Relaxed structures from a DFT study of a Si dangling bond (backed by three Si) near the interface of SiO2 on Si0.75Ge0.25(001) strained to Si

They can include metastable forms and reference structures, such as a clean host or a free molecule. Learned potentials proposed many of the starting structures, and made any amorphous part.

A reaction's end (Ge20H8O69Si113), relaxed in HSE06:
210
Lattice="10.8886 0 0 0 10.8886 0 0.5327 0.1803 30.2467" pbc="T T T"
O 2.818 8.164 0.198
O 8.327 2.679 0.299
Si 1.664 7.065 0.635
Si 4.416 4.093 0.66
Si 3.937 9.289 0.664
Si 1.3 1.284 0.775
Si 7.25 1.53 0.793
Si 7.475 7.362 0.808
Si 9.173 9.093 0.806
Si 9.443 3.743 0.887
Si 2.826 5.388 1.88
Si 8.328 5.498 2.006
Si 0.111 8.168 2.012
Si 5.588 8.178 1.973
Si 2.826 10.894 2.011
Si 5.684 2.739 2.079
Si 8.292 10.827 2.138
Si 0.045 2.584 2.237
Si 4.211 6.75 3.288
Si 4.216 1.377 3.353
Si 1.509 4.049 3.354
Si 7.001 4.12 3.424
Si 9.704 6.777 3.412
Si 1.478 9.521 3.383
Si 6.853 9.523 3.439
Si 9.609 1.25 3.564
Si 2.879 2.733 4.738
Si 2.878 8.142 4.684
Si 8.298 8.159 4.736
Si 8.308 2.731 4.812
Ge 0.145 5.384 4.793
Ge 5.534 5.417 4.769
Ge 5.508 10.885 4.816
Ge 0.124 10.787 4.873
Ge 1.519 1.369 6.176
Ge 6.928 1.384 6.204
Si 9.662 4.032 6.206
Si 4.189 4.05 6.182
Ge 1.539 6.809 6.159
Ge 6.944 6.811 6.169
Si 9.605 9.446 6.219
Si 4.154 9.473 6.167
Si 8.302 5.401 7.543
Si 5.541 8.166 7.55
Si 5.543 2.73 7.573
Si 11.011 2.697 7.58
Si 2.868 5.417 7.565
Si 11 8.125 7.555
Si 2.842 10.843 7.554
Si 8.289 10.857 7.569
Si 9.632 1.342 8.935
Si 4.179 1.353 8.89
Si 1.509 4.041 8.912
Si 6.945 4.055 8.917
Si 4.199 6.804 8.929
Si 9.646 6.763 8.9
Si 1.472 9.486 8.905
Si 6.912 9.506 8.913
Si 8.289 8.133 10.234
Si 2.875 2.709 10.284
Si 8.291 2.716 10.307
Ge 5.566 5.409 10.305
Ge 10.996 5.375 10.287
Si 2.841 8.171 10.29
Ge 10.987 10.83 10.31
Ge 5.518 10.881 10.286
Ge 1.524 1.342 11.692
Ge 6.882 1.388 11.721
Si 4.209 4.038 11.704
Si 9.644 4.035 11.715
Ge 1.503 6.765 11.691
Ge 6.967 6.804 11.71
Si 9.586 9.444 11.657
Si 4.152 9.54 11.694
Si 10.923 8.079 13.021
Si 5.539 8.207 13.003
Si 8.215 10.79 12.998
Si 11.025 2.689 13.053
Si 2.902 5.4 13.077
Si 8.322 5.4 13.104
Si 2.847 10.873 13.146
Si 5.52 2.753 13.173
Si 9.598 1.26 14.257
Si 1.407 9.406 14.328
Si 1.539 4.026 14.407
Si 4.252 6.858 14.377
Si 6.861 9.496 14.431
Si 6.96 4.106 14.507
Si 9.626 6.774 14.502
Si 4.166 1.389 14.569
Si 10.877 10.722 15.596
Si 8.356 2.619 15.695
Si 2.791 8.128 15.707
Ge 11.075 5.383 15.806
Ge 5.752 5.713 15.845
Si 8.239 8.181 15.806
Si 2.998 2.942 15.946
Ge 5.562 10.883 15.907
O 1.041 0.839 16.344
Si 10.056 3.593 16.965
Si 7.282 1.131 17.147
Si 4.184 4.57 17.077
Si 1.795 6.541 17.12
Si 3.943 9.578 17.103
Si 9.388 9.719 17.084
O 2.29 2.599 17.441
Si 0.784 1.987 17.456
Ge 6.911 7.147 17.51
O 3.007 5.574 17.643
O 8.35 10.874 17.639
H 3.012 10.506 17.799
O 5 3.945 18.337
H 9.62 3.975 18.319
O 6.782 1.983 18.443
O 1.077 7.179 18.431
O 9.97 8.926 18.395
Si 5.315 8.537 18.633
O 11.171 1.242 18.798
Si 6.294 3.375 19.104
O 7.524 4.439 19.145
O 9.568 6.392 19.197
Si 10.609 7.646 19.162
Si 7.991 5.988 19.377
O 5.905 9.832 19.472
O 4.734 7.515 19.785
Si 10.892 1.246 20.383
O 5.805 3.085 20.6
O 11.025 8.134 20.644
O 9.305 1.184 20.753
O 0.64 2.604 20.944
O 4.614 0.771 21.022
O 7.718 6.284 20.959
Si 5.611 10.395 20.966
O 0.67 10.775 20.973
O 3.227 2.962 21.265
Si 4.551 7.655 21.392
Si 4.683 2.326 21.47
Si 10.904 9.431 21.599
O 7.01 10.887 21.577
O 1.562 4.961 21.692
Si 1.758 3.341 21.834
O 3.031 7.248 21.754
O 4.911 9.187 21.796
O 9.322 9.695 21.837
Si 8.566 0.235 21.851
O 5.523 6.673 22.217
Si 7.008 6.077 22.403
Si 2.311 6.073 22.597
O 6.952 4.522 22.862
O 5.189 2.501 22.998
O 0.748 9.16 23.001
O 8.716 0.907 23.302
O 1.512 2.803 23.332
O 3.449 5.244 23.389
O 7.748 6.9 23.578
O 1.332 6.718 23.701
Si 6.181 3.471 23.832
H 1.957 3.213 24.078
Si 0.643 8.089 24.2
O 10.001 7.77 24.523
Si 8.068 1.184 24.745
O 7.196 2.542 24.67
O 5.318 4.322 24.905
Si 3.907 5.091 24.917
Si 8.568 7.201 24.935
O 7.143 10.802 25.181
O 1.335 8.69 25.513
O 2.736 4.181 25.581
O 4.047 6.54 25.596
O 9.303 1.419 25.76
O 8.744 5.822 25.779
O 7.844 8.333 25.838
O 5.367 8.839 25.998
H 2.887 10.586 26.113
Si 6.825 9.545 26.161
O 0.744 2.671 26.426
Si 4.507 7.641 26.688
Si 2.149 9.455 26.684
Si 10.134 2.216 26.886
Si 2.025 3.541 26.882
H 10.123 8.575 26.928
O 9.326 3.587 27.217
Si 8.959 5.168 27.244
O 3.193 8.357 27.304
O 3.112 2.599 27.611
H 9.792 8.449 27.576
O 5.28 4.14 27.677
O 6.903 10.156 27.669
O 5.372 6.823 27.797
O 1.142 10.021 27.817
O 1.622 4.752 27.859
O 5.37 1.433 28.009
O 10.171 5.964 27.989
O 10.319 1.174 28.117
O 7.583 5.359 28.061
Si 4.567 2.806 28.279
Si 6.006 5.436 28.351
Si 6.151 0.213 28.749
Si 0.578 5.49 28.839
Si 11.041 10.793 28.834
O 9.965 9.764 29.487
O 1.374 6.697 29.561
H 7.733 7.299 29.62
O 5.103 10.182 29.577
O 7.223 0.908 29.731
O 4.428 3.11 29.863
O 10.932 4.418 29.911
O 5.767 5.35 29.958
O 0.977 0.406 30.119
H 2.399 2.442 30.094
